Relaxed point defects in Ta2V2C3 (C2/m)

Each is one defect in a periodic cell, named by the atoms that it adds and removes. Nearby atoms may have rearranged, and its site needn't be the most stable one. Unless it was free, the lattice is the bulk crystal's, which may come from another functional.

Cu in place of one Ta atom (C30CuTa19V20), relaxed in r2SCAN:
70
Lattice="-3.7309 7.6594 -4.9855 -3.7309 -7.6594 -4.9855 -10.3171 0 0.0322" pbc="T T T"
C -17.773 0.002 -9.932
C -15.532 -1.542 -8.671
C -10.386 0.002 -8.721
C -15.532 1.545 -8.671
Cu -13.815 0.001 -8.429
V -11.623 -1.54 -8.235
V -6.388 0.002 -8.245
V -11.622 1.544 -8.235
V -9.918 0.002 -6.752
V -15.036 -4.589 -6.712
V -9.902 -3.076 -6.742
V -15.053 -1.547 -6.716
V -15.053 1.55 -6.715
V -9.902 3.08 -6.741
V -15.036 4.594 -6.712
C -5.965 0.002 -6.256
C -11.136 -4.609 -6.234
C -5.965 -3.065 -6.245
C -11.142 -1.537 -6.248
C -11.142 1.542 -6.248
C -5.965 3.069 -6.245
C -11.136 4.613 -6.234
Ta -12.612 -6.146 -5.654
Ta -7.465 -4.577 -5.708
Ta -12.635 -3.071 -5.667
Ta -7.475 -1.528 -5.713
Ta -12.643 0.002 -5.676
Ta -7.475 1.532 -5.713
Ta -12.635 3.075 -5.666
Ta -7.465 4.581 -5.708
Ta -12.612 6.15 -5.654
C -8.891 -6.141 -4.985
C -3.73 -4.593 -4.979
C -8.893 -3.066 -4.986
C -14.04 -1.53 -4.95
C -8.901 0.002 -5.023
C -8.893 3.07 -4.986
C -3.73 4.597 -4.978
C -8.891 6.145 -4.986
C -14.041 1.534 -4.95
Ta -5.143 -6.124 -4.282
Ta -10.281 -4.643 -4.271
Ta -5.145 -3.049 -4.265
Ta -10.3 -1.533 -4.284
Ta -5.142 0.002 -4.268
Ta -10.299 1.537 -4.284
Ta -5.146 3.053 -4.265
Ta -10.281 4.648 -4.271
Ta -5.143 6.128 -4.282
C -6.646 -4.582 -3.724
C -11.79 -3.069 -3.703
C -6.651 -1.522 -3.72
C -11.79 0.002 -3.702
C -6.651 1.526 -3.72
C -11.79 3.073 -3.703
C -6.646 4.586 -3.724
V -7.911 0.002 -3.277
V -2.738 -4.568 -3.227
V -7.893 -3.051 -3.22
V -2.705 -1.527 -3.235
V -2.706 1.531 -3.234
V -7.893 3.056 -3.22
V -2.739 4.572 -3.226
V -6.199 -1.48 -1.709
V -11.32 0.002 -1.733
V -6.198 1.484 -1.709
C -2.239 -1.534 -1.267
C -7.457 0.002 -1.309
C -2.238 1.538 -1.267
Ta -3.777 0.002 -0.715

Cu in place of one V atom (C30CuTa20V19), relaxed in r2SCAN:
70
Lattice="-3.7309 7.6594 -4.9855 -3.7309 -7.6594 -4.9855 -10.3171 0 0.0322" pbc="T T T"
Ta -14.05 0.002 -9.204
C -15.497 -1.601 -8.676
C -10.363 0.002 -8.697
C -15.497 1.605 -8.676
V -11.59 -1.537 -8.199
V -11.59 1.541 -8.199
Cu -6.604 0.001 -8.143
V -15.043 -4.599 -6.711
V -9.884 -3.054 -6.733
V -15.077 -1.491 -6.715
V -9.916 0.002 -6.722
V -15.077 1.495 -6.715
V -9.884 3.058 -6.734
V -15.043 4.603 -6.711
C -5.972 -3.052 -6.256
C -5.972 3.056 -6.256
C -11.123 -4.589 -6.225
C -11.133 -1.53 -6.226
C -5.99 0.002 -6.212
C -11.133 1.534 -6.226
C -11.123 4.593 -6.225
Ta -7.471 -4.592 -5.686
Ta -12.639 -3.057 -5.686
Ta -7.468 -1.527 -5.664
Ta -12.641 0.002 -5.679
Ta -7.468 1.531 -5.664
Ta -12.639 3.061 -5.686
Ta -7.471 4.596 -5.686
Ta -12.636 -6.136 -5.644
Ta -12.636 6.14 -5.645
C -8.888 -6.129 -4.953
C -8.877 -3.051 -4.977
C -14.051 -1.525 -4.966
C -8.882 0.002 -4.972
C -14.051 1.529 -4.965
C -8.877 3.055 -4.977
C -8.888 6.133 -4.953
C -14.039 -4.595 -4.947
C -14.04 4.599 -4.947
Ta -5.133 -6.135 -4.297
Ta -10.261 -4.56 -4.259
Ta -5.14 -3.059 -4.279
Ta -10.296 -1.521 -4.254
Ta -10.296 1.525 -4.255
Ta -5.14 3.063 -4.279
Ta -10.261 4.564 -4.259
Ta -5.133 6.139 -4.297
Ta -5.126 0.002 -4.216
C -6.634 -4.586 -3.714
C -11.788 -3.053 -3.706
C -6.642 -1.528 -3.697
C -11.812 0.002 -3.713
C -6.642 1.532 -3.697
C -11.788 3.057 -3.706
C -6.634 4.59 -3.714
V -2.679 -4.578 -3.247
V -7.883 -3.056 -3.203
V -2.724 -1.535 -3.233
V -7.894 0.002 -3.196
V -2.724 1.539 -3.233
V -7.883 3.06 -3.203
V -2.679 4.582 -3.247
V -11.352 0.002 -1.77
V -6.166 -1.529 -1.722
V -6.166 1.533 -1.722
C -2.243 -1.534 -1.267
C -2.244 1.538 -1.267
C -7.405 0.002 -1.217
Ta -3.758 0.002 -0.688
C -10.327 0.002 0.012

Cu in place of one C atom (C29CuTa20V20), relaxed in r2SCAN:
70
Lattice="-3.7309 7.6594 -4.9855 -3.7309 -7.6594 -4.9855 -10.3171 0 0.0322" pbc="T T T"
Ta -14.056 0 -9.233
C -15.551 -1.535 -8.699
C -10.398 0 -8.702
C -15.551 1.535 -8.699
V -6.515 0 -8.348
V -11.641 -1.526 -8.193
V -11.641 1.526 -8.193
V -14.895 -1.755 -6.761
V -14.895 1.755 -6.761
V -15.037 -4.617 -6.712
V -9.915 -3.064 -6.732
V -9.905 0 -6.736
V -9.915 3.064 -6.732
V -15.037 4.617 -6.712
C -11.139 -4.598 -6.231
C -5.974 -3.086 -6.243
C -11.138 -1.532 -6.222
Cu -5.832 0 -6.221
C -11.138 1.532 -6.222
C -5.974 3.086 -6.243
C -11.139 4.598 -6.231
Ta -12.645 -6.117 -5.719
Ta -7.476 -4.617 -5.68
Ta -12.631 -3.074 -5.656
Ta -7.567 -1.612 -5.672
Ta -12.661 0 -5.661
Ta -7.567 1.612 -5.672
Ta -12.631 3.074 -5.656
Ta -7.476 4.617 -5.68
Ta -12.645 6.117 -5.719
C -8.903 -6.133 -4.971
C -3.735 -4.606 -4.977
C -8.899 -3.077 -4.963
C -3.732 -1.539 -4.97
C -8.887 0 -4.98
C -3.732 1.539 -4.97
C -8.899 3.077 -4.963
C -3.735 4.606 -4.977
C -8.903 6.133 -4.971
Ta -5.157 -6.133 -4.265
Ta -10.302 -4.585 -4.261
Ta -5.147 -3.061 -4.273
Ta -5.147 3.061 -4.273
Ta -10.302 4.585 -4.261
Ta -5.157 6.133 -4.265
Ta -10.294 -1.528 -4.25
Ta -10.294 1.528 -4.25
Ta -5.023 0 -3.944
C -6.655 -4.602 -3.712
C -11.8 -3.066 -3.693
C -6.645 -1.536 -3.715
C -11.803 0 -3.695
C -6.645 1.536 -3.715
C -11.8 3.066 -3.693
C -6.655 4.602 -3.712
V -2.735 -4.61 -3.23
V -7.883 -3.069 -3.204
V -2.707 -1.535 -3.219
V -7.868 0 -3.24
V -2.707 1.535 -3.219
V -7.883 3.069 -3.204
V -2.735 4.61 -3.23
V -6.173 -1.524 -1.727
V -11.333 0 -1.73
V -6.173 1.524 -1.727
C -2.252 -1.531 -1.257
C -7.416 0 -1.251
C -2.252 1.531 -1.257
Ta -3.774 0 -0.747
C -10.33 0 -0.021
